Relaxed structures: Ba3Y2MoO9

In Ba3Y2MoO9, every Ba atom was replaced by Ca, Sr or Pb. Each began in the structure of Ba3Y2MoO9, and the atoms and the lattice relaxed within its symmetry.

Ba3Y2MoO9 (P-3m1), relaxed in PBEsol (GPAW):
{"group": "P-3m1", "cell": {"a": 5.999, "c": 7.318}, "sites": [["Ba", "1a", 0, 0, 0], ["Ba", "2d", "1/3", "2/3", 0.3151], ["Mo", "1b", 0, 0, 0.5], ["O", "3e", 0, 0.5, 0], ["O", "6i", 0.1518, 0.3036, 0.6501], ["Y", "2d", "1/3", "2/3", 0.8286]]}

Ca3Y2MoO9 (P-3m1), unstable to distortion according to a learned potential, relaxed in PBEsol (GPAW):
{"group": "P-3m1", "cell": {"a": 5.935, "c": 7.1}, "sites": [["Ca", "1a", 0, 0, 0], ["Ca", "2d", "1/3", "2/3", 0.2332], ["Mo", "1b", 0, 0, 0.5], ["O", "3e", 0, 0.5, 0], ["O", "6i", 0.1478, 0.2955, 0.6608], ["Y", "2d", "1/3", "2/3", 0.8025]]}

Ca3Y2MoO9 (P-3m1), unstable to distortion according to a learned potential, relaxed in r2SCAN (VASP):
{"group": "P-3m1", "cell": {"a": 5.964, "c": 7.139}, "sites": [["Ca", "1a", 0, 0, 0], ["Ca", "2d", "1/3", "2/3", 0.2369], ["Mo", "1b", 0, 0, 0.5], ["O", "3e", 0, 0.5, 0], ["O", "6i", 0.1477, 0.2953, 0.6599], ["Y", "2d", "1/3", "2/3", 0.804]]}

Sr3Y2MoO9 (P-3m1), unstable to distortion according to a learned potential, relaxed in PBEsol (GPAW):
{"group": "P-3m1", "cell": {"a": 5.946, "c": 7.181}, "sites": [["Mo", "1b", 0, 0, 0.5], ["O", "3e", 0, 0.5, 0], ["O", "6i", 0.1507, 0.3015, 0.6547], ["Sr", "1a", 0, 0, 0], ["Sr", "2d", "1/3", "2/3", 0.284], ["Y", "2d", "1/3", "2/3", 0.8194]]}

Sr3Y2MoO9 (P-3m1), unstable to distortion according to a learned potential, relaxed in r2SCAN (VASP):
{"group": "P-3m1", "cell": {"a": 5.978, "c": 7.23}, "sites": [["Mo", "1b", 0, 0, 0.5], ["O", "3e", 0, 0.5, 0], ["O", "6i", 0.1506, 0.3013, 0.6536], ["Sr", "1a", 0, 0, 0], ["Sr", "2d", "1/3", "2/3", 0.2877], ["Y", "2d", "1/3", "2/3", 0.8206]]}

Pb3Y2MoO9 (P-3m1), unstable to distortion according to a learned potential, relaxed in PBEsol (GPAW):
{"group": "P-3m1", "cell": {"a": 6.018, "c": 7.098}, "sites": [["Mo", "1b", 0, 0, 0.5], ["O", "3e", 0, 0.5, 0], ["O", "6i", 0.1465, 0.2931, 0.6603], ["Pb", "1a", 0, 0, 0], ["Pb", "2d", "1/3", "2/3", 0.2394], ["Y", "2d", "1/3", "2/3", 0.79]]}

Pb3Y2MoO9 (P-3m1), unstable to distortion according to a learned potential, relaxed in r2SCAN (VASP):
{"group": "P-3m1", "cell": {"a": 6.059, "c": 7.138}, "sites": [["Mo", "1b", 0, 0, 0.5], ["O", "3e", 0, 0.5, 0], ["O", "6i", 0.1461, 0.2923, 0.6598], ["Pb", "1a", 0, 0, 0], ["Pb", "2d", "1/3", "2/3", 0.2393], ["Y", "2d", "1/3", "2/3", 0.7896]]}

Sr3Y2MoO9 (P-3m1), held on the lattice of Ba3Y2MoO9, relaxed in HSE06 (VASP):
{"group": "P-3m1", "cell": {"a": 6.019, "c": 7.341}, "sites": [["Mo", "1b", 0, 0, 0.5], ["O", "3e", 0, 0.5, 0], ["O", "6i", 0.1493, 0.2987, 0.6522], ["Sr", "1a", 0, 0, 0], ["Sr", "2d", "1/3", "2/3", 0.2819], ["Y", "2d", "1/3", "2/3", 0.8201]]}

Sr3Y2MoO9 (P-3m1), held on the lattice of Ba3Y2MoO9, relaxed in PBEsol (GPAW):
{"group": "P-3m1", "cell": {"a": 5.999, "c": 7.318}, "sites": [["Mo", "1b", 0, 0, 0.5], ["O", "3e", 0, 0.5, 0], ["O", "6i", 0.1502, 0.3003, 0.6538], ["Sr", "1a", 0, 0, 0], ["Sr", "2d", "1/3", "2/3", 0.2794], ["Y", "2d", "1/3", "2/3", 0.8192]]}

Sr3Y2MoO9 (P-3m1), held on the lattice of Ba3Y2MoO9, relaxed in r2SCAN (VASP):
{"group": "P-3m1", "cell": {"a": 6.037, "c": 7.365}, "sites": [["Mo", "1b", 0, 0, 0.5], ["O", "3e", 0, 0.5, 0], ["O", "6i", 0.15, 0.2999, 0.6528], ["Sr", "1a", 0, 0, 0], ["Sr", "2d", "1/3", "2/3", 0.2842], ["Y", "2d", "1/3", "2/3", 0.8208]]}
